Relaxed structures: amorphous Sn51Al30Ga19 oxide

A learned potential made each cell by melting and quenching, and DFT then relaxed it at 0 K.

A cell of the glass, with its volume free (Al11Ga7O65Sn19), relaxed in r2SCAN+rVV10:
102
Lattice="10.6513 0 0 0 10.6513 0 0 0 10.6513" pbc="T T T"
Ga 2.614 8.29 0.009
O 3.682 6.881 0.137
O 6.58 6.332 0.218
Sn 3.258 4.97 0.271
O 7.853 9.503 0.426
O 0.003 3.324 0.568
O 0.844 8.528 0.55
Sn 6.442 0.271 0.68
Ga 2.888 1.167 0.826
Ga 8.94 2.294 0.799
Ga 7.056 7.952 0.943
O 3.279 3.016 0.989
O 6.042 3.341 1.091
O 2.9 9.535 1.416
O 5.726 9.094 1.529
O 4.687 0.855 1.627
O 8.496 4.077 1.581
Sn 10.397 5.097 1.63
O 1.764 5.593 1.805
Sn 6.73 5.103 1.871
O 9.935 10.108 1.917
O 7.84 1.183 1.963
O 7.997 6.853 2.141
O 1.65 0.946 2.159
O 4.539 5.061 2.153
Ga 4.617 2.961 2.27
Sn 1.061 9.479 2.579
Sn 4.328 9.611 2.826
O 0.164 7.731 3.11
O 10.033 2.351 3.218
Ga 1.285 2.334 3.296
Sn 8.995 0.39 3.473
Sn 3.052 5.791 3.474
O 2.484 3.742 3.576
O 9.784 5.286 3.562
O 3.944 7.709 3.583
O 6.78 4.333 3.75
Sn 8.973 7.476 3.815
O 4.536 2.126 3.931
O 8.091 9.324 4.078
O 2.641 9.812 4.107
Sn 8.693 3.64 4.191
O 5.654 10.163 4.258
O 0.112 10.384 4.272
O 7.833 1.709 4.599
O 7.011 7.074 4.665
O 4.269 5.04 4.914
O 1.862 1.734 4.987
O 2.081 6.874 5.014
Sn 5.952 1.342 5.212
Ga 3.576 3.292 5.192
Al 3.11 8.336 5.184
Al 6.488 8.786 5.188
Al 1.425 0.008 5.448
Al 5.95 4.791 5.479
O 9.474 6.944 5.722
O 1.364 4.555 5.797
O 9.715 3.211 5.884
O 7.807 4.797 5.92
O 5.537 3.115 6.035
O 4.679 8.51 6.08
Sn 0.606 6.25 6.25
Al 7.662 6.686 6.347
O 1.809 9.105 6.303
Sn 0.917 2.793 6.543
O 7.441 8.492 6.648
O 0.403 0.817 6.744
O 6.158 0.235 6.859
O 5.934 5.965 6.896
O 2.908 3.015 6.999
O 3.536 0.26 7.149
Sn 8.611 3.863 7.518
O 8.173 1.95 7.684
Sn 4.727 9.434 7.901
O 10.181 5.073 7.982
O 0.612 7.31 7.975
Al 1.434 8.904 7.994
O 8.135 6.599 8.108
Sn 9.814 0.851 8.323
Al 6.815 0.954 8.426
Sn 3.636 1.8 8.359
O 0.028 2.748 8.44
Al 7.796 8.55 8.38
O 8.156 10.296 8.528
O 5.49 2.318 8.605
O 0.286 9.895 8.841
Sn 6.128 6.024 8.881
Al 9.812 6.608 8.933
O 6.052 8.098 8.875
O 2.971 8.773 8.868
O 7.394 4.304 9.085
O 5.554 10.597 9.439
O 2.075 4.435 9.46
Al 0.398 4.112 9.597
O 9.101 8.072 9.597
O 2.508 1.04 9.734
O 4.901 4.623 9.688
Al 6.162 3.277 9.932
O 7.278 1.792 10.188
O 9.785 0.97 10.358
O 10.307 5.687 10.372
Sn 9.873 9.601 10.624

A cell of the glass, with its volume free (Al11Ga7O63Sn18), relaxed in r2SCAN+rVV10:
99
Lattice="10.6471 0 0 0 10.6471 0 0 0 10.6471" pbc="T T T"
O 8.226 7.683 -0.001
Sn 3.519 9.259 0.032
Sn 4.265 2.506 0.111
O 8.007 0.325 0.177
Sn 7.231 5.858 0.177
Ga 8.865 9.428 0.239
O 5.441 9.269 0.372
O 2.471 5.177 0.573
Sn 0.382 2.243 0.733
O 9.022 2.639 0.972
O 2.438 2.426 1.066
Sn 6.221 0.172 1.226
Ga 9.939 7.032 1.337
O 5.028 3.888 1.514
O 8.777 5.527 1.466
Sn 4.29 5.792 1.518
O 3.445 7.611 1.472
O 9.798 8.879 1.776
O 0.676 0.696 1.964
O 6.193 6.434 2.007
O 3.243 10.056 2.049
O 4.707 1.461 2.101
Al 9.129 3.937 2.16
Ga 1.501 5.036 2.177
O 0.274 3.69 2.257
O 7.237 1.402 2.513
Sn 2.695 1.184 2.684
O 0.417 6.42 2.672
O 7.021 9.529 2.681
Al 3.171 8.558 2.936
Ga 6.35 7.855 3.125
Sn 6.051 2.902 3.214
O 3.032 5.392 3.171
Sn 0.059 9.93 3.326
O 7.982 3.832 3.489
O 1.578 8.581 3.633
Al 7.377 0.206 3.933
O 4.69 8.41 3.853
O 3.123 2.6 4.079
O 9.167 0.28 4.219
O 5.219 4.482 4.167
O 1.514 0.557 4.329
Ga 0.551 7.117 4.427
Al 3.367 4.339 4.599
O 9.877 8.448 4.601
O 6.106 1.407 4.707
O 6.995 6.989 4.71
O 10.131 2.724 4.753
Ga 9.039 4.224 5.152
O 10.079 5.78 5.226
O 7.085 9.566 5.245
O 1.651 4.237 5.282
Sn 1.517 2.256 5.431
Ga 8.334 8.102 5.533
Al 9.495 1.33 5.617
Sn 5.819 5.609 5.838
O 1.799 6.739 5.816
Sn 5.221 9.045 5.768
O 7.428 4.426 6.087
O 3.294 9.469 6.065
O 4.034 4.527 6.29
O 4.726 7.243 6.423
Al 6.389 1.367 6.488
O 8.082 1.376 6.502
Al 0.669 5.246 6.526
O 0.242 1.389 6.795
O 3.055 1.876 6.919
O 5.391 0.007 7.056
O 9.741 4.134 7.082
O 8.264 7.799 7.274
Sn 2.609 7.867 7.264
O 5.815 2.69 7.484
Al 4.113 3.213 7.461
Sn 3.445 0.059 7.79
O 1.556 9.696 7.814
O 1.501 4.109 7.855
O 5.946 5.419 7.891
O 0.456 6.536 7.896
Sn 7.515 4.063 8.11
Sn 10.543 2.749 8.313
O 3.007 6.346 8.629
O 3.861 8.851 8.659
O 8.578 2.472 8.847
Sn 9.433 7.311 8.768
Al 4.549 5.543 8.914
O 8.39 5.637 9.099
O 3.997 3.807 9.165
O 9.811 9.268 9.286
Al 0.72 10.074 9.309
Sn 1.381 5.408 9.483
O 0.411 1.179 9.61
O 3.568 0.763 9.716
O 0.266 3.79 10.064
O 6.975 3.921 10.201
Al 7.77 2.203 10.421
O 5.238 6.16 10.37
O 0.122 6.736 10.367
O 6.039 1.651 10.47
O 1.6 9.31 10.575

A cell of the glass, with its volume free (Al11Ga7O65Sn19), relaxed in r2SCAN+rVV10:
102
Lattice="10.6294 0 0 0 10.6294 0 0 0 10.6294" pbc="T T T"
Sn 8.277 5.674 0.027
O 2.622 8.13 0.154
Ga 6.984 9.066 0.191
O 1.697 1.354 0.32
Ga 4.363 7.449 0.353
O 7.25 2.216 0.486
Sn 1.253 6.648 0.549
O 3.89 3.192 0.83
O 10.16 5.442 0.806
O 7.314 7.23 0.888
O 9.505 0.688 1.081
Al 9.988 9.544 1.126
Sn 4.795 1.146 1.403
O 10.551 7.813 1.525
O 6.357 10.289 1.549
O 7.543 4.818 1.711
O 2.651 5.864 1.887
Sn 0.49 1.611 1.985
O 1.283 3.561 2.056
Al 2.981 4.104 2.111
O 4.879 7.535 2.104
O 0.858 10.167 2.12
Al 10.383 4.444 2.255
Ga 6.385 6.29 2.31
Sn 7.53 2.88 2.351
O 8.773 9.227 2.547
O 9.541 2.947 2.598
O 5.628 2.382 2.663
O 3.505 0.55 2.833
Ga 9.392 7.46 3.023
Al 7.364 10.161 3.018
O 5.056 5.202 3.091
Al 3.783 6.693 3.301
O 7.9 1.124 3.568
O 3.457 3.404 3.608
O 10.096 5.605 3.565
O 7.629 6.96 3.588
O 2.452 8.044 3.632
Sn 2.03 9.955 3.722
O 1.238 1.31 3.959
Al 5.219 3.64 4.084
Ga 3.079 1.794 4.32
O 7.122 3.589 4.262
O 6.386 9.52 4.342
O 10.371 7.995 4.551
O 2.789 5.837 4.66
O 4.969 7.267 4.775
Ga 1.456 7.125 5.024
O 4.878 1.939 5.144
Sn 8.152 2.168 5.295
Al 9.729 5.209 5.271
O 3.404 10.39 5.3
O 9.87 3.427 5.396
Sn 6.881 7.476 5.372
Sn 5.416 0.014 5.669
O 4.909 4.322 5.791
O 1.219 9.647 5.756
O 9.74 0.877 5.874
Sn 9.838 9.449 5.871
O 2.411 2.456 6.03
O 8.24 5.786 6
O 0.418 5.977 6.213
Sn 4.125 6.163 6.206
O 8.077 8.698 6.285
O 7.159 0.767 6.415
Sn 0.507 2.267 6.456
O 2.537 7.527 6.693
Al 2.803 9.329 6.725
Sn 4.118 2.905 7.007
O 7.707 3.168 7.048
O 4.808 9.165 6.967
O 5.989 6.508 7.096
O 4.91 1.117 7.592
Sn 7.34 5.119 7.69
O 3.277 5.15 7.742
O 0.551 3.82 7.896
O 10.02 9.259 7.851
Sn 1.336 5.697 7.988
O 0.74 1.236 8.193
Sn 6.925 1.735 8.265
O 5.54 3.56 8.435
O 2.761 9.855 8.454
Al 10.206 0.064 8.842
O 3.085 2.749 8.821
O 8.415 6.691 8.846
Sn 4.766 10.026 8.815
O 8.838 1.195 8.947
Al 9.548 8.026 9.03
O 0.441 7.023 9.226
O 6.513 0.149 9.402
O 7.855 4.237 9.393
Sn 1.21 2.78 9.577
Sn 4.06 4.271 9.755
O 5.464 8.474 9.896
O 1.955 4.964 9.971
O 0.381 9.783 10.151
O 8.769 9.05 10.3
Ga 2.177 10.088 10.331
O 4.985 5.837 10.352
O 3.962 0.076 10.602
Al 8.855 1.865 10.573
O 10.19 2.976 10.607

A cell of the glass, with its volume free (Al11Ga7O65Sn19), relaxed in r2SCAN+rVV10:
102
Lattice="10.6065 0 0 0 10.6065 0 0 0 10.6065" pbc="T T T"
Al 10.065 0.015 0.07
O 1.482 0.18 0.166
O 5.388 0.99 0.212
Al 2.129 1.804 0.187
O 8.167 10.235 0.193
Al 10.058 3.165 0.331
Al 4.664 4.179 0.333
Sn 2.854 9.352 0.448
O 5.768 5.551 0.464
O 3.735 7.514 0.559
O 1.115 2.971 1.005
O 3.506 2.586 1.108
Sn 6.438 10.146 1.124
Ga 9.966 6.124 1.191
Sn 5.45 7.113 1.527
Al 4.843 1.635 1.837
O 5.661 3.419 1.833
Sn 7.682 3.53 1.811
O 1.013 6.892 1.808
O 9.338 2.374 1.881
O 10.109 10.245 1.874
O 4.106 10.433 1.861
O 8.713 5.152 2.3
O 6.486 1.036 2.425
O 2.082 9.164 2.498
O 3.646 4.793 2.624
O 6.339 8.67 2.558
O 9.208 7.454 2.741
Sn 2.317 3.17 2.767
Sn 0.188 8.581 2.916
O 1.501 1.319 3.075
O 4.199 7.278 3.186
O 6.418 6.047 3.257
Sn 2.397 6.344 3.28
Sn 10.105 1.134 3.354
O 1.079 4.722 3.36
O 4.039 1.87 3.487
Ga 5.363 4.497 3.472
Al 8.199 6.369 3.715
Sn 3.02 10.54 3.671
O 7.25 3.172 3.818
Al 6.973 1.403 4.03
O 8.474 0.663 4.371
O 1.122 7.437 4.404
Sn 5.694 8.041 4.467
O 0.18 10.016 4.461
O 10.016 2.827 4.759
O 2.394 3.229 4.89
O 7.728 7.771 4.944
O 4.217 9.334 4.872
Ga 0.768 4.032 5.105
O 5.754 1.023 5.194
O 5.098 4.054 5.22
O 8.397 5.36 5.249
Ga 8.376 3.515 5.363
O 2.794 0.66 5.609
O 3.084 6.107 5.559
Sn 4.024 2.348 5.677
O 5.751 6.889 6.089
Sn 1.455 6.988 6.341
Sn 10.032 10.012 6.315
O 0.38 5.207 6.394
O 7.4 2.565 6.591
Sn 4.645 5.445 6.799
Sn 7.777 6.659 6.82
O 10.326 8.097 6.847
Sn 6.703 0.586 6.924
O 8.193 9.962 6.874
Sn 3.632 9.975 6.957
O 0.222 0.983 7.077
O 2.149 8.738 7.064
O 5.552 9.434 7.174
O 3.65 3.805 7.295
O 4.571 1.25 7.421
O 6.618 5.061 7.631
O 9.272 3.509 8.028
Al 10.45 2.166 8.232
O 9.283 6.228 8.166
Al 10.5 4.888 8.313
O 1.061 3.456 8.415
O 1.336 6.217 8.395
O 4.236 6.823 8.372
O 7.208 7.849 8.4
Sn 7.284 3.386 8.61
O 6.762 1.359 8.746
Ga 5.368 8.317 8.748
Al 2.753 3.6 8.761
Sn 10.602 7.733 8.942
Al 4.929 1.588 9.218
O 9.869 9.563 9.194
O 3.992 9.666 9.243
O 3.081 1.966 9.334
O 5.376 3.332 9.523
Ga 2.855 6.61 9.668
Ga 8.12 8.622 9.828
O 10.168 1.662 9.909
O 3.163 4.781 10.048
O 1.666 8.082 9.991
O 10.342 4.868 10.373
O 8.142 3.414 10.495
O 9.386 7.466 10.598
O 6.208 8.455 10.586

A cell of the glass, with its volume free (Al11Ga7O65Sn19), relaxed in r2SCAN+rVV10:
102
Lattice="10.7179 0 0 0 10.7179 0 0 0 10.7179" pbc="T T T"
Sn 5.651 4.386 0.151
O 10.031 1.667 0.304
O 1.727 -0.001 0.66
O 7.754 9.073 0.729
O 10.5 4.579 0.824
Sn 3.299 9.51 0.768
O 8.588 6.453 0.884
O 3.703 4.783 1.004
O 5.102 8.484 1.01
Sn 5.468 1.121 1.09
O 1.657 2.433 1.153
Sn 10.576 10.634 1.205
Sn 4.015 6.726 1.37
O 10.694 8.583 1.589
O 5.331 2.98 1.665
O 5.872 5.706 1.848
O 4.067 0.043 2.244
Ga 7.418 6.522 2.343
O 2.847 8.162 2.29
O 6.721 0.363 2.395
Al 7.853 9.707 2.426
Ga 9.994 5.062 2.548
Al 4.274 4.196 2.698
O 9.319 10.649 2.672
Al 1.453 2.611 2.925
O 10.636 3.496 3.23
O 8.235 5.139 3.243
O 7.539 8.132 3.207
O 3.68 5.86 3.284
Sn 1.069 8.014 3.299
O 0.236 6.285 3.379
O 3.019 3.143 3.542
O 1.821 9.928 3.785
O 0.726 1.387 3.993
Ga 6.69 1.09 4.142
O 5.434 3.952 4.1
Sn 3.77 10.196 4.119
O 7.8 2.516 4.183
O 4.862 8.547 4.426
Al 6.995 4.722 4.463
O 4.881 1.218 4.605
Sn 9.729 2.399 4.687
O 6.179 6.392 4.745
Al 6.609 8.181 4.749
O 10.54 8.816 4.77
O 7.185 10.088 4.752
Al 0.439 10.546 4.865
Sn 3.958 6.636 5.105
O 2.008 7.379 5.116
Sn 4.12 3.048 5.343
O 9.518 0.535 5.406
O 7.864 4.429 5.944
O 3.395 4.856 6.073
O 3.503 10.2 6.094
O 10.481 3.37 6.209
O 9.235 6.685 6.325
Sn 0.329 7.59 6.342
O 1.091 0.059 6.513
O 7.004 8.357 6.559
Sn 8.246 10.241 6.565
O 2.708 2.424 6.716
O 5.497 3.111 6.8
Ga 9.64 4.876 6.762
O 4.198 7.598 6.876
Al 2.618 0.685 7.234
Sn 5.029 9.471 7.232
O 6.522 0.172 7.313
O 9.628 9.008 7.293
Al 6.858 4.247 7.363
O 0.692 5.576 7.358
O 6.192 5.883 7.63
Al 7.769 6.95 7.559
Sn 2.16 4.195 7.692
O 1.281 8.384 7.988
O 4.199 0.516 8.099
O 9.181 0.703 8.198
O 7.429 2.786 8.198
O 8.458 5.299 8.238
Sn 0.168 10.262 8.262
Sn 5.668 1.786 8.399
Ga 4.67 6.639 8.445
O 2.97 5.775 8.736
O 1.761 0.605 8.865
O 5.165 8.578 8.987
Ga 1.633 7.032 9.222
O 7.899 7.718 9.226
O 10.011 3.462 9.305
O 1.877 3.126 9.495
O 4.834 3.259 9.467
Sn 8.569 2.022 9.628
O 10.574 6.698 9.797
Sn 9.151 5.121 10.107
O 10.18 9.788 10.088
O 6.731 1.124 10.183
O 5.429 6.327 10.179
Ga 6.385 8.162 10.328
Al 2.38 1.48 10.353
O 2.782 7.769 10.504
O 3.98 0.641 10.569
Al 0.463 3.172 10.702
O 7.637 3.879 10.699
Sn 9.395 8.082 10.691

A cell of the glass, with its volume free (Al11Ga7O63Sn18), relaxed in r2SCAN+rVV10:
99
Lattice="10.556 0 0 0 10.556 0 0 0 10.556" pbc="T T T"
O 4.842 4.562 0.003
O 10.196 5.047 0.014
O 4.021 1.881 0.327
O 1.244 7.71 0.472
Sn 10.239 1.378 0.563
Al 8.547 4.729 0.567
Al 4.732 0.305 0.704
Al 10.242 8.476 0.67
O 3.455 9.634 0.711
Sn 1.43 5.704 0.763
Al 7.214 1.798 0.86
O 8.49 0.716 1.041
O 0.142 10.053 1.343
O 7.905 3.313 1.427
O 5.776 6.427 1.357
O 2.613 4.119 1.482
Ga 2.535 8.415 1.692
O 5.952 0.939 1.804
O 3.021 6.636 1.85
Sn 4.339 5.122 2.001
O 6.767 9.057 2.239
O 8.256 5.548 2.29
O 9.776 7.837 2.279
O 0.028 2.2 2.434
O 0.541 5.346 2.638
O 5.617 3.665 2.676
Sn 6.72 7.244 2.89
Sn 1.474 3.413 2.978
O 1.844 9.278 3.147
Ga 7.436 3.937 3.16
Al 9.633 6.306 3.31
O 3.082 1.99 3.421
Sn 10.303 9.593 3.364
Sn 6.614 10.505 3.587
O 8.653 0.236 3.938
Al 4.593 2.832 3.929
O 3.692 4.543 3.953
O 4.502 10.083 4.025
O 5.132 6.997 4.114
O 8.16 7.086 4.198
Sn 2.585 0.26 4.402
O 6.048 1.737 4.41
O 0.568 0.506 4.538
O 8.452 3.165 4.551
Ga 9.722 1.78 4.71
O 0.815 3.181 4.861
O 6.598 4.842 4.942
O 9.832 5.456 4.907
O 10.204 8.354 5.014
O 6.662 9.118 5.208
Sn 4.602 8.582 5.414
Sn 4.717 5.31 5.621
O 2.616 9.223 5.639
Ga 8.36 8.153 5.707
O 4.637 3.093 5.85
Al 6.222 2.289 6.087
Sn 8.323 4.748 6.088
Sn 0.789 4.784 6.051
O 2.538 1.35 6.196
O 3.723 6.928 6.17
Ga 1.137 8.365 6.369
O 2.74 4.571 6.585
O 9.614 1.614 6.71
O 1.121 6.571 6.767
O 8.127 6.542 6.942
Al 3.127 2.862 6.97
O 6.593 0.976 7.141
O 7.245 3.388 7.103
O 0.165 9.662 7.235
O 4.795 9.198 7.347
O 8.287 8.95 7.384
Sn 0.915 0.919 7.459
O 9.976 4.424 7.469
O 4.93 5.473 7.864
O 1.435 2.81 7.992
Sn 2.892 6.309 8.027
O 2.148 8.209 8.169
Sn 6.525 9.75 8.161
Sn 8.141 1.973 8.275
O 3.972 2.757 8.489
Al 9.502 9.698 8.562
Ga 8.277 7.085 8.722
O 2.498 0.378 8.786
O 8.064 0.124 9.07
Al 0.285 3.884 9.147
O 6.644 7.885 9.13
Sn 3.538 9.239 9.104
O 10.505 0.455 9.293
O 1.8 5.159 9.333
O 9.3 2.914 9.589
Ga 2.599 2.004 9.665
Sn 5.66 6.217 9.711
O 3.932 7.24 9.652
O 9.466 8.238 9.657
O 5.25 10.251 9.671
O 6.618 2.321 9.817
Al 5.012 2.978 9.847
O 7.661 5.601 9.822
O 1.116 2.686 10.495
